Relaxed point defects in Ga4Sb3As (I-42m)

Each is one defect in a periodic cell, named by the atoms that it adds and removes. Nearby atoms may have rearranged, and its site needn't be the most stable one. Unless it was free, the lattice is the bulk crystal's, which may come from another functional.

One interstitial As atom (As7Ga24Sb18, charge -3), loosely relaxed in r2SCAN:
49
Lattice="3.0088 -9.0265 -6.0089 3.0088 9.0265 -6.0089 9.0265 -3.0088 6.0089" pbc="T T T"
Sb 5.962 -2.909 -9.025
Sb 6.015 2.963 -8.95
Ga 7.382 -4.507 -7.544
Ga 10.511 -1.451 -7.425
Ga 4.547 -1.448 -7.371
Ga 4.494 4.487 -7.429
Ga 7.349 1.332 -7.329
As 5.986 -5.903 -6.048
Sb 3.033 -3.136 -5.956
Sb 9.024 -3.093 -5.963
Sb 9.012 2.953 -5.97
As 5.881 5.879 -5.962
As 5.958 -0.07 -5.862
Ga 8.003 -7.037 -5.248
Ga 10.676 1.313 -4.629
Ga 7.443 4.554 -4.555
Ga 4.655 -4.619 -4.456
Ga 7.521 -1.491 -4.477
Ga 13.517 -1.479 -4.542
Ga 4.554 1.399 -4.455
Ga 4.653 7.489 -4.476
Ga 10.633 -4.568 -4.395
Sb 8.952 -6.037 -2.966
Sb 9.048 0.078 -3.016
Sb 6.003 3.027 -2.965
Sb 11.995 2.951 -2.986
Sb 6.017 -8.916 -2.914
Sb 5.946 -2.956 -2.872
Sb 12.066 -2.966 -2.909
Sb 2.958 -0.016 -2.927
Ga 10.444 -7.631 -1.484
Ga 10.387 -1.589 -1.47
Ga 10.422 4.476 -1.47
Ga 7.56 -4.449 -1.389
Ga 1.563 1.627 -1.416
Ga 4.263 -1.531 -1.219
Sb 7.021 -0.469 -0.783
Ga 6.965 2.125 -0.675
As 9.103 -9.117 -0.036
Sb 0.049 -0.022 0.013
As 9.15 -3.172 0.052
Sb 11.974 -0.073 0.055
As 9.059 3.121 0.103
As 4.812 -0.413 0.917
Ga 7.753 -1.653 1.41
Ga 10.536 -4.575 1.493
Ga 10.458 1.605 1.451
Sb 6.001 -2.945 2.972
Sb 9.043 0.01 2.991

One interstitial As atom (As7Ga24Sb18, charge +2, atomic moments summing to 0.5 μB), loosely relaxed in r2SCAN:
49
Lattice="3.0088 -9.0265 -6.0089 3.0088 9.0265 -6.0089 9.0265 -3.0088 6.0089" pbc="T T T"
Sb 6.023 -2.993 -9.046
Sb 8.983 0.031 -9.021
Sb 5.997 2.994 -8.979
Ga 7.431 -4.572 -7.504
Ga 4.617 -1.417 -7.503
Ga 10.608 -1.392 -7.488
Ga 7.401 1.407 -7.429
Ga 4.576 4.567 -7.442
As 5.901 -5.932 -6.099
Sb 8.999 -2.999 -6.049
Sb 15.001 -3.011 -5.98
As 5.991 -0.029 -5.986
Sb 8.973 2.95 -5.952
As 5.989 5.989 -5.988
Sb 3.109 -2.944 -5.929
As 11.965 -0.025 -5.886
Ga 7.252 -7.383 -4.703
Ga 10.65 -4.544 -4.66
Ga 7.438 -1.451 -4.566
Ga 4.578 1.418 -4.558
Ga 4.589 7.456 -4.582
Ga 4.579 -4.608 -4.495
Ga 13.455 -1.443 -4.512
Ga 10.552 1.425 -4.467
Ga 7.421 4.585 -4.549
As 9.487 -8.601 -3.24
Sb 8.998 -5.963 -3.144
Sb 6.039 -3.031 -2.97
Sb 12.02 -3.031 -3.002
Sb 3.008 0.004 -2.978
Sb 8.986 -0.049 -2.965
Sb 5.996 2.999 -2.999
Sb 12.031 2.987 -2.971
Ga 10.46 -1.61 -1.465
Ga 7.609 1.605 -1.47
Ga 10.472 4.459 -1.478
Ga 7.526 -4.532 -1.385
Ga 4.393 -1.644 -1.433
Ga 1.531 1.523 -1.407
Ga 10.49 -7.555 -1.126
As 9.113 -3.166 -0.079
As 9.034 3.034 -0.057
Sb 6.016 -0.007 -0.043
Sb 12.023 -0.035 -0.006
Ga 7.679 -1.778 1.293
Ga 10.495 1.649 1.349
Ga 10.467 -4.484 1.502
Sb 9.111 -0.036 2.845
Sb 6.019 -3.007 2.982

One interstitial As atom (As7Ga24Sb18, charge -2, atomic moments summing to 0.5 μB), loosely relaxed in r2SCAN:
49
Lattice="3.0088 -9.0265 -6.0089 3.0088 9.0265 -6.0089 9.0265 -3.0088 6.0089" pbc="T T T"
Sb 5.951 -2.883 -8.993
Sb 6.003 2.98 -8.945
Ga 7.383 -4.445 -7.487
Ga 10.515 -1.385 -7.462
Ga 4.521 -1.409 -7.361
Ga 7.332 1.326 -7.352
Ga 4.436 4.456 -7.43
As 6.041 -5.914 -6.02
Sb 3.07 -3.152 -5.966
Sb 9.026 -2.994 -5.95
Sb 8.993 2.947 -5.993
As 5.94 -0.034 -5.858
As 5.794 5.826 -5.929
Ga 8.023 -7.169 -5.272
Ga 13.51 -1.445 -4.553
Ga 10.662 1.358 -4.622
Ga 7.444 4.555 -4.561
Ga 4.624 7.505 -4.467
Ga 4.673 -4.621 -4.435
Ga 10.644 -4.514 -4.437
Ga 7.495 -1.404 -4.44
Ga 4.547 1.412 -4.431
Sb 6.014 -8.857 -2.964
Sb 9.013 -6.051 -3.036
Sb 9.032 0.168 -2.955
Sb 11.995 2.967 -2.986
Sb 12.044 -2.923 -2.917
Sb 2.938 -0.019 -2.934
Sb 5.968 3.076 -2.942
Sb 5.964 -2.924 -2.84
Ga 10.459 -7.632 -1.486
Ga 10.431 4.505 -1.485
Ga 7.566 -4.5 -1.428
Ga 10.361 -1.571 -1.44
Ga 1.587 1.636 -1.388
Ga 4.116 -1.643 -1.254
Ga 7.119 2.002 -0.823
Sb 7.012 -0.603 -0.691
As 9.081 -9.08 -0.031
As 9.185 -3.248 0.021
Sb 0.037 -0.003 0.013
Sb 11.946 -0.079 0.086
As 9.077 3.15 0.095
As 4.826 -0.537 0.825
Ga 10.57 -4.614 1.491
Ga 7.87 -1.766 1.477
Ga 10.458 1.63 1.472
Sb 5.988 -2.934 2.969
Sb 9.071 0.002 3.008

One interstitial Sb atom (As6Ga24Sb19, charge +1), loosely relaxed in r2SCAN:
49
Lattice="3.0088 -9.0265 -6.0089 3.0088 9.0265 -6.0089 9.0265 -3.0088 6.0089" pbc="T T T"
Sb 6.058 -2.958 -9.091
Ga 4.651 -1.364 -7.555
Ga 7.46 -4.529 -7.524
Ga 7.422 1.51 -7.508
Ga 4.585 4.645 -7.525
Ga 10.475 -1.362 -7.396
As 5.956 -5.852 -6.067
Sb 3.105 -2.934 -6.074
As 6.02 0.064 -6.062
Sb 8.946 -2.984 -5.973
Ga 7.352 -7.259 -4.663
Ga 7.431 4.615 -4.697
Ga 4.586 -4.483 -4.582
Ga 10.594 -4.542 -4.57
Ga 13.451 -1.351 -4.586
Ga 7.404 -1.347 -4.577
Ga 4.593 1.487 -4.621
Ga 10.596 1.492 -4.588
Ga 4.609 7.521 -4.608
Sb 5.993 -8.923 -3.053
Sb 3.008 -5.937 -3.057
Sb 12.061 -2.966 -3.055
Sb 3.016 0.018 -3.092
Sb 6.032 3.071 -3.067
Sb 9.014 -5.964 -3.024
Sb 6.038 -2.957 -3.013
Sb 9.061 0.015 -3.047
Sb 8.87 5.945 -2.893
Ga 7.674 1.659 -1.57
Ga 7.645 -4.358 -1.464
Ga 4.378 -1.608 -1.539
Ga 10.467 -1.596 -1.491
Ga 10.449 -7.476 -1.397
Ga 1.661 1.554 -1.428
Ga 10.507 4.399 -1.421
Sb 5.815 0.246 -0.287
Sb 6.037 -5.965 -0.07
Sb 12.044 0.034 -0.085
Sb 12.016 -11.972 -0.014
As 9.008 -8.968 -0.016
As 2.977 -2.953 -0.047
As 8.998 -2.904 -0.019
As 8.994 3.036 -0.01
Ga 10.509 -4.405 1.234
Ga 10.513 1.643 1.331
Sb 6.538 -0.435 2.303
Ga 8.735 -2.673 2.586
Sb 9.07 -5.945 2.915
Sb 9.177 0.173 3.088

One interstitial Sb atom (As6Ga24Sb19, charge +3), relaxed in r2SCAN:
49
Lattice="3.0088 -9.0265 -6.0089 3.0088 9.0265 -6.0089 9.0265 -3.0088 6.0089" pbc="T T T"
Sb 6.02 -2.99 -9.042
Sb 8.947 0.025 -9.032
Sb 5.99 3.016 -9.018
Ga 7.42 -4.593 -7.532
Ga 4.635 -1.386 -7.511
Ga 4.552 4.571 -7.471
Ga 7.408 1.488 -7.417
Ga 10.41 -1.583 -7.312
As 5.911 -5.924 -6.099
Sb 3.013 -9.014 -6.012
As 6.02 0.003 -6.015
As 11.99 -0.011 -5.996
Sb 9.005 3.016 -5.98
As 5.97 5.988 -6.019
Sb 8.883 -3.127 -5.892
Sb 3.144 -2.901 -5.913
Ga 7.308 -7.304 -4.689
Ga 10.672 -4.594 -4.585
Ga 13.479 -1.437 -4.58
Ga 4.596 1.426 -4.58
Ga 7.378 4.577 -4.595
Ga 4.575 7.424 -4.614
Ga 4.599 -4.579 -4.498
Ga 7.392 -1.403 -4.528
Ga 10.567 1.447 -4.54
Sb 9.049 -9.041 -3.067
Sb 9.04 -5.975 -3.02
Sb 6.018 -2.999 -2.954
Sb 12.052 -2.999 -3.027
Sb 3.044 0.013 -2.991
Sb 9.02 -0.026 -3.002
Sb 6.007 2.995 -3.005
Sb 9.008 5.953 -3.023
Ga 10.493 -1.578 -1.49
Ga 7.665 1.636 -1.495
Ga 7.553 -4.46 -1.419
Ga 4.376 -1.637 -1.434
Ga 1.578 1.527 -1.449
Ga 10.52 4.438 -1.44
Ga 10.604 -7.463 -1.27
As 9.151 -3.123 -0.093
Sb 6.042 -0.011 -0.08
Sb 12.03 -0.021 -0.003
As 9.055 3.033 -0.03
Ga 7.756 -1.749 1.313
Ga 10.487 1.618 1.384
Ga 10.494 -4.445 1.497
Sb 9.027 -6.023 2.991
Sb 9.093 -0.007 2.96

One interstitial Sb atom (As6Ga24Sb19, charge -1), loosely relaxed in r2SCAN:
49
Lattice="3.0088 -9.0265 -6.0089 3.0088 9.0265 -6.0089 9.0265 -3.0088 6.0089" pbc="T T T"
Sb 6.09 -3.057 -8.965
Sb 6.03 3.027 -8.971
Sb 8.976 -0.027 -8.903
Ga 4.657 -1.456 -7.455
Ga 7.53 -4.588 -7.374
Ga 10.687 -1.401 -7.448
Ga 7.422 1.424 -7.388
Ga 4.53 4.537 -7.446
Sb 3.17 -8.929 -5.982
Sb 9.099 -2.974 -5.968
As 6.008 0.001 -5.961
Sb 3.003 2.959 -5.978
As 5.94 -5.782 -5.877
As 5.934 5.885 -5.93
Ga 10.694 -4.603 -4.588
Ga 13.528 -1.421 -4.554
Ga 10.68 1.431 -4.619
Ga 7.164 -7.356 -4.46
Ga 4.478 -4.425 -4.508
Ga 7.459 -1.411 -4.529
Ga 4.58 1.387 -4.488
Ga 7.424 4.503 -4.489
Ga 4.6 7.423 -4.522
Sb 9.079 -6.126 -3.102
Sb 2.898 -0.107 -3.097
Sb 9.165 -0.026 -3.064
Sb 12.115 -3.03 -3.001
Sb 6.013 -2.981 -2.95
Sb 6.08 2.891 -2.85
Ga 7.612 -4.548 -1.561
Ga 10.56 -7.658 -1.522
Ga 4.214 -1.784 -1.462
Ga 10.511 -1.63 -1.461
Ga 8.059 1.705 -1.47
Ga 10.655 4.631 -1.498
Ga 1.838 1.612 -1.339
Sb 4.883 0.538 -0.66
As 9.026 -3.107 -0.136
As 9.128 -9.005 -0.011
Sb 6.032 -6.024 0.007
Sb 12.009 -5.983 -0.046
As 9.333 3.228 -0.016
Sb 7.219 0.571 0.704
Ga 10.382 -4.475 1.306
Ga 7.863 -1.757 1.49
Ga 10.501 1.577 1.46
Sb 9.059 -6.01 2.98
Sb 6.052 -2.979 2.96
Sb 9.24 -0.109 3.098

One interstitial Sb atom (As6Ga24Sb19, charge -3), loosely relaxed in r2SCAN:
49
Lattice="3.0088 -9.0265 -6.0089 3.0088 9.0265 -6.0089 9.0265 -3.0088 6.0089" pbc="T T T"
Sb 5.965 -2.908 -9.031
Sb 6.001 2.972 -8.935
Sb 8.954 0.115 -8.822
Ga 7.395 -4.494 -7.56
Ga 4.548 -1.463 -7.365
Ga 10.516 -1.448 -7.406
Ga 4.45 4.463 -7.422
Ga 7.286 1.355 -7.268
As 5.983 -5.872 -6.063
Sb 3.023 -3.145 -5.955
Sb 9.035 -3.107 -5.963
Sb 8.995 2.971 -5.965
As 5.841 5.86 -5.973
As 5.928 -0.081 -5.832
Ga 8.053 -6.903 -5.276
Ga 10.684 1.341 -4.657
Ga 7.431 4.577 -4.551
Ga 4.648 -4.617 -4.451
Ga 7.538 -1.491 -4.505
Ga 13.521 -1.477 -4.536
Ga 4.651 7.508 -4.474
Ga 10.646 -4.567 -4.387
Ga 4.532 1.395 -4.436
Sb 9.095 0.052 -3.061
Sb 8.964 -6.02 -2.951
Sb 6.005 3.026 -2.974
Sb 11.983 2.95 -2.979
Sb 5.98 -2.961 -2.895
Sb 12.082 -2.971 -2.903
Sb 2.938 -0.029 -2.928
Ga 10.445 -7.643 -1.491
Ga 10.387 -1.615 -1.477
Ga 10.422 4.478 -1.454
Ga 7.558 -4.45 -1.385
Ga 1.568 1.629 -1.408
Ga 4.243 -1.626 -1.306
Sb 7.111 -0.466 -0.867
Ga 7.004 2.115 -0.704
As 9.111 -9.111 -0.032
Sb 0.054 -0.008 0.019
As 9.143 -3.181 0.052
Sb 11.952 -0.099 0.059
As 9.073 3.119 0.117
Sb 4.836 -0.43 0.968
Ga 7.754 -1.641 1.391
Ga 10.52 -4.588 1.491
Ga 10.462 1.597 1.456
Sb 6.006 -2.944 2.987
Sb 9.046 0.003 2.99

One interstitial Sb atom (As6Ga24Sb19, charge +2, atomic moments summing to 0.5 μB), loosely relaxed in r2SCAN:
49
Lattice="3.0088 -9.0265 -6.0089 3.0088 9.0265 -6.0089 9.0265 -3.0088 6.0089" pbc="T T T"
Sb 6.023 -2.978 -9.045
Sb 6.009 3.004 -8.973
Ga 7.411 -4.575 -7.51
Ga 4.626 -1.406 -7.485
Ga 10.51 -1.489 -7.374
Ga 7.421 1.438 -7.407
Ga 4.58 4.578 -7.442
As 5.857 -5.91 -6.125
Sb 8.936 -3.059 -5.958
Sb 15.018 -2.983 -5.985
As 6.007 -0.013 -5.985
Sb 9.009 2.973 -5.954
As 5.992 6.008 -6
Sb 3.137 -2.925 -5.897
As 11.991 -0.008 -5.882
Ga 7.276 -7.344 -4.787
Ga 10.661 -4.563 -4.614
Ga 4.58 1.422 -4.559
Ga 7.408 4.587 -4.577
Ga 4.586 7.458 -4.594
Ga 4.585 -4.603 -4.492
Ga 7.404 -1.437 -4.523
Ga 13.466 -1.434 -4.505
Ga 10.561 1.427 -4.46
Sb 9.218 -8.895 -3.111
Sb 9.023 -5.984 -3.11
Sb 5.965 -8.981 -3.025
Sb 6.024 -3.037 -2.954
Sb 12.04 -3.023 -2.997
Sb 3.008 0.006 -2.987
Sb 8.994 -0.046 -2.958
Sb 5.994 3.014 -3.005
Sb 12.035 2.999 -2.967
Ga 4.386 -1.634 -1.46
Ga 10.476 -1.607 -1.465
Ga 1.522 1.534 -1.457
Ga 7.629 1.636 -1.488
Ga 10.494 4.475 -1.455
Ga 7.557 -4.534 -1.434
Ga 10.557 -7.499 -1.184
As 9.16 -3.205 -0.111
Sb 6.024 -0.003 -0.109
As 9.039 3.05 -0.05
Sb 12.03 -0.025 -0.004
Ga 7.734 -1.75 1.184
Ga 10.496 1.654 1.353
Ga 10.479 -4.484 1.503
Sb 9.108 -0.023 2.858
Sb 6.028 -3.024 2.959

One interstitial Sb atom (As6Ga24Sb19, charge -2, atomic moments summing to 0.5 μB), loosely relaxed in r2SCAN:
49
Lattice="3.0088 -9.0265 -6.0089 3.0088 9.0265 -6.0089 9.0265 -3.0088 6.0089" pbc="T T T"
Sb 5.928 -2.937 -9.017
Sb 8.926 0.095 -8.86
Sb 5.996 3.005 -8.942
Ga 7.38 -4.499 -7.544
Ga 4.552 -1.45 -7.365
Ga 10.498 -1.445 -7.408
Ga 4.474 4.503 -7.407
Ga 7.293 1.393 -7.3
As 5.98 -5.904 -6.056
Sb 3.042 -9.031 -5.978
Sb 3.009 -3.114 -5.962
Sb 9.023 -3.096 -5.956
Sb 8.999 2.981 -5.969
As 5.946 -0.055 -5.855
As 5.865 5.902 -5.94
Ga 8.053 -6.926 -5.236
Ga 10.701 1.397 -4.644
Ga 4.618 -4.613 -4.488
Ga 7.539 -1.456 -4.507
Ga 13.508 -1.444 -4.538
Ga 7.436 4.575 -4.541
Ga 4.589 7.485 -4.452
Ga 10.657 -4.559 -4.4
Ga 4.536 1.397 -4.445
Sb 9.129 0.061 -3.047
Sb 5.977 3.047 -2.995
Sb 12.003 2.982 -2.966
Sb 9.004 6.03 -2.966
Sb 9 -6.017 -2.949
Sb 6.007 -2.994 -2.933
Sb 12.096 -2.971 -2.917
Sb 2.986 -0.042 -2.903
Ga 10.45 -7.651 -1.484
Ga 10.429 -1.607 -1.48
Ga 7.577 -4.469 -1.396
Ga 1.568 1.602 -1.422
Ga 10.435 4.447 -1.414
Ga 4.313 -1.67 -1.31
Sb 7.068 -0.493 -0.967
Ga 6.955 2.113 -0.756
As 9.08 -9.092 -0.026
As 9.134 -3.151 0.034
Sb 11.968 -0.077 0.064
As 9.041 3.084 0.104
Sb 4.952 -0.477 1.069
Ga 7.687 -1.684 1.406
Ga 10.522 -4.548 1.499
Ga 10.434 1.577 1.455
Sb 9.022 -0.029 2.978

Sb in place of one Ga atom (As16Ga63Sb49, charge +2), relaxed in r2SCAN:
128
Lattice="0 -12.0354 -12.0177 -12.0354 0 -12.0177 12.0354 0 -12.0177" pbc="T T T"
Sb 1.442 -10.603 -31.522
Ga 4.64 -10.676 -28.54
Ga -1.472 -10.557 -28.544
Ga 1.359 -7.398 -28.541
Sb -0.007 -9.024 -27.005
Sb -3.014 -6.019 -27.032
Ga 1.579 -10.456 -25.456
Ga 7.595 -10.474 -25.483
Ga -4.438 -10.44 -25.48
Ga -1.595 -7.586 -25.461
Ga 4.432 -7.604 -25.468
Ga 1.563 -4.443 -25.483
As -3.012 -9.028 -24.026
As 3.008 -9.028 -24.024
Sb -6.018 -6.018 -24.03
Sb 0.002 -6.022 -24.025
Ga 4.427 -10.461 -22.576
Ga 10.409 -10.502 -22.629
Ga -7.549 -10.391 -22.634
Ga -1.58 -10.449 -22.577
Ga -4.427 -7.586 -22.586
Ga 1.577 -7.608 -22.575
Ga 7.588 -7.612 -22.585
Ga -1.591 -4.443 -22.592
Ga 4.428 -4.449 -22.587
Ga 1.537 -1.628 -22.632
Sb -5.995 -9.026 -21.024
Sb -0.002 -9.031 -21.023
Sb 6.007 -9.026 -21.032
Sb -3.004 -6.015 -21.026
Sb 3.012 -6.027 -21.034
Sb -6.015 -3.008 -21.025
Sb 0.001 -3.028 -21.03
Ga -4.564 -10.607 -19.469
Ga 1.427 -10.609 -19.472
Ga 7.425 -10.607 -19.479
Ga 4.584 -7.451 -19.468
Ga -7.401 -7.404 -19.509
Ga -1.427 -7.448 -19.474
Ga -4.586 -4.588 -19.475
Ga 1.432 -4.609 -19.478
Ga 7.448 -4.589 -19.456
Ga -1.473 -1.475 -19.508
Ga 10.553 -7.399 -19.411
Ga 4.641 -1.483 -19.411
Sb -3.002 -9.023 -18.021
Sb 3.006 -9.031 -18.028
Sb 8.998 -9.027 -18.02
As -6.008 -6.01 -18.014
As 0.001 -6.021 -18.031
As 6.014 -6.021 -18.029
Sb -9.022 -3.006 -18.021
Sb -3.016 -3.02 -18.005
Sb 3.01 -3.035 -18.02
Sb 9.029 -3.008 -18.021
Sb -8.933 -8.935 -17.897
As -0.086 -0.085 -17.93
Ga -1.421 -10.613 -16.582
Ga 4.59 -10.608 -16.585
Ga -4.583 -7.448 -16.573
Ga 1.428 -7.447 -16.585
Ga 7.433 -7.431 -16.562
Ga -7.447 -4.586 -16.573
Ga -1.421 -4.606 -16.574
Ga 4.605 -4.601 -16.562
Ga 10.595 -4.582 -16.556
Ga -4.604 -1.424 -16.577
Ga 7.457 -1.44 -16.556
Ga 1.478 -1.471 -16.525
Sb -2.999 -12.034 -15.025
Sb -6.017 -9.02 -15.015
Sb -0.001 -9.024 -15.034
Sb 6.017 -9.033 -15.031
Sb -9.02 -6.02 -15.015
Sb -3.01 -6.017 -15.018
Sb 3.003 -6.019 -15.031
Sb -6.016 -3.012 -15.02
Sb -0.011 -3.018 -15.013
Sb 6.019 -3.013 -15.015
Sb -3.02 -0.013 -15.012
Sb 3.013 -0.007 -14.985
Ga 1.584 -10.454 -13.496
Ga -1.577 -7.604 -13.474
Ga 4.453 -7.582 -13.484
Ga -4.436 -4.437 -13.461
Ga 1.595 -4.438 -13.463
Ga 7.596 -4.44 -13.457
Ga -7.602 -1.579 -13.476
Ga -1.576 -1.577 -13.452
Ga 10.447 -1.592 -13.473
Ga 4.45 -1.597 -13.443
As 3.013 -9.022 -12.051
Sb 0.006 -12.031 -12.04
As -3.021 -9.022 -12.033
Sb -6.016 -6.019 -12.018
Sb -0.012 -6.01 -12.026
As -9.019 -3.023 -12.035
As -3.007 -3.009 -12.019
As 3.008 -3.013 -12.008
As 9.026 -3.01 -12.019
Sb -6.007 -0.015 -12.026
Sb -0.001 -0.002 -12.005
Sb 6.015 0.001 -12.007
Ga 1.643 -7.553 -10.615
Ga -1.578 -4.422 -10.562
Ga 4.448 -4.429 -10.568
Ga -4.418 -1.58 -10.56
Ga 1.587 -1.582 -10.56
Ga 7.593 -1.593 -10.574
Sb -0.112 -8.888 -9.122
Sb -8.881 -0.115 -9.129
Sb -3.021 -6.011 -9.031
Sb 3.01 -5.998 -9.006
Sb -6.008 -3.023 -9.03
Sb -0.001 -3.001 -9.01
Sb -2.999 -0.001 -9.011
Sb 3.005 -0.003 -9.007
Sb 9.008 -0.003 -9.012
Ga 1.428 -4.568 -7.451
Ga 4.587 -1.43 -7.457
Ga -1.427 -1.429 -7.447
As -0.007 -5.989 -6.004
As -5.986 -0.006 -6.004
As 0.002 -0.001 -6.012
As 6.013 -0.002 -6.013
Ga 1.424 -1.425 -4.565
Sb 0.004 -3.004 -3.009
Sb 3.013 -0.004 -3.017

Ga in place of one As atom (As15Ga65Sb48, charge -2), relaxed in r2SCAN:
128
Lattice="0 -12.0354 -12.0177 -12.0354 0 -12.0177 12.0354 0 -12.0177" pbc="T T T"
Ga 1.384 -10.651 -31.433
Sb -2.995 -9.038 -30.006
As 0.005 -6.035 -30.048
Ga -1.363 -10.666 -28.639
Ga 4.565 -10.61 -28.589
Ga 1.432 -7.473 -28.589
Sb -3.003 -12.007 -27.044
Sb -6.007 -9.024 -27.046
Sb -0.024 -9.03 -27.041
Sb 6.015 -9.033 -27.041
Sb -3.009 -6.031 -27.042
Sb 3.005 -6.022 -27.039
Sb 0 -3.013 -27.04
Ga -4.437 -10.479 -25.484
Ga 1.588 -10.452 -25.51
Ga 7.597 -10.453 -25.477
Ga -1.557 -7.601 -25.481
Ga 4.441 -7.597 -25.479
Ga 1.585 -4.441 -25.477
As -3.009 -9.029 -24.047
As 3.009 -9.029 -24.036
Sb -6.018 -6.023 -24.033
Sb 0 -6.018 -24.034
Sb 6.019 -6.016 -24.029
Sb 0 0.001 -24.024
Ga -7.603 -10.473 -22.589
Ga -1.58 -10.459 -22.596
Ga 4.444 -10.449 -22.587
Ga 10.452 -10.449 -22.555
Ga -4.43 -7.611 -22.581
Ga 1.588 -7.595 -22.587
Ga 7.603 -7.601 -22.583
Ga -1.566 -4.437 -22.59
Ga 4.433 -4.433 -22.583
Ga 1.583 -1.584 -22.555
Sb -9.038 -11.999 -21.034
Sb -11.997 -9.036 -21.036
Sb -6.025 -9.028 -21.033
Sb -0.002 -9.026 -21.035
Sb 6.027 -9.034 -21.025
Sb -9.023 -6.023 -21.034
Sb -3.013 -6.015 -21.036
Sb 3.001 -6.009 -21.026
Sb 9.036 -6.026 -21.026
Sb -6.01 -3.012 -21.033
Sb -0.039 -3.001 -21.036
Sb 6.008 -3.003 -21.023
Sb -2.998 -0.036 -21.036
Ga -4.598 -10.612 -19.473
Ga 1.433 -10.602 -19.476
Ga 7.486 -10.608 -19.477
Ga 10.612 -7.483 -19.477
Ga -7.444 -7.446 -19.455
Ga -1.429 -7.44 -19.474
Ga 4.592 -7.443 -19.484
Ga -4.593 -4.595 -19.456
Ga 1.425 -4.552 -19.477
Ga 7.444 -4.593 -19.483
Ga 4.55 -1.428 -19.476
Ga -1.384 -1.384 -19.42
Sb -9.018 -9.022 -18.055
Sb -3.016 -3.016 -18.062
Sb -3.014 -9.026 -18.027
Sb 3.012 -9.022 -18.022
As -6.018 -6.021 -18.023
As -0.003 -6.003 -18.034
As 6.018 -6.018 -18.032
Sb -9.021 -3.013 -18.025
Sb 2.995 -2.998 -17.987
Sb 9.025 -3.015 -18.02
As -6.001 -0.001 -18.033
Ga -0.001 -0.002 -18.041
As 6.002 -0.001 -18.03
Ga -1.43 -10.608 -16.575
Ga 4.605 -10.611 -16.581
Ga -4.594 -7.442 -16.565
Ga 1.423 -7.429 -16.581
Ga 7.45 -7.449 -16.609
Ga -7.439 -4.595 -16.564
Ga -1.43 -4.562 -16.578
Ga 4.587 -4.588 -16.61
Ga 10.614 -4.607 -16.577
Ga -4.561 -1.427 -16.577
Ga 1.366 -1.366 -16.619
Ga 7.432 -1.427 -16.579
Sb 3.013 -12.032 -15.024
Sb 0.001 -9.022 -15.026
Sb -3.003 -6.014 -15.026
Sb 3.01 -6.007 -15.027
Sb -6.012 -3 -15.026
Sb 0.028 -3.009 -15.026
Sb 6.009 -3.015 -15.026
Sb 3.008 -0.03 -15.022
Sb 9.024 -0.004 -15.022
Ga 1.577 -10.457 -13.46
Ga -1.584 -7.594 -13.462
Ga 4.436 -7.6 -13.478
Ga -4.438 -4.439 -13.466
Ga 1.558 -4.439 -13.465
Ga 7.599 -4.441 -13.475
Ga -7.595 -1.583 -13.461
Ga -1.584 -1.586 -13.496
Ga 4.439 -1.564 -13.464
Ga 10.458 -1.579 -13.457
As -3.004 -9.031 -12.015
As 3.013 -9.023 -12.021
Sb 0.001 -6.021 -12.017
As -9.031 -3.003 -12.014
As -3.007 -3.007 -12.022
As 3.01 -3.013 -12.027
As 9.022 -3.015 -12.02
Sb -6.019 0 -12.017
Sb 0.001 -0.002 -12.035
Sb 6.021 -0.004 -12.017
Ga 1.566 -7.601 -10.572
Ga -1.587 -4.441 -10.571
Ga 4.432 -4.432 -10.563
Ga -4.442 -1.59 -10.57
Ga 1.581 -1.58 -10.578
Ga 7.603 -1.566 -10.571
Sb 0.003 -3.013 -9.017
Sb -3.011 -0.002 -9.017
Sb 3.012 -0.001 -9.018
Ga 1.43 -4.597 -7.453
Ga -1.432 -1.436 -7.457
Ga 4.598 -1.427 -7.455
As 0 -0.001 -6.012
Ga 1.43 -1.429 -4.557
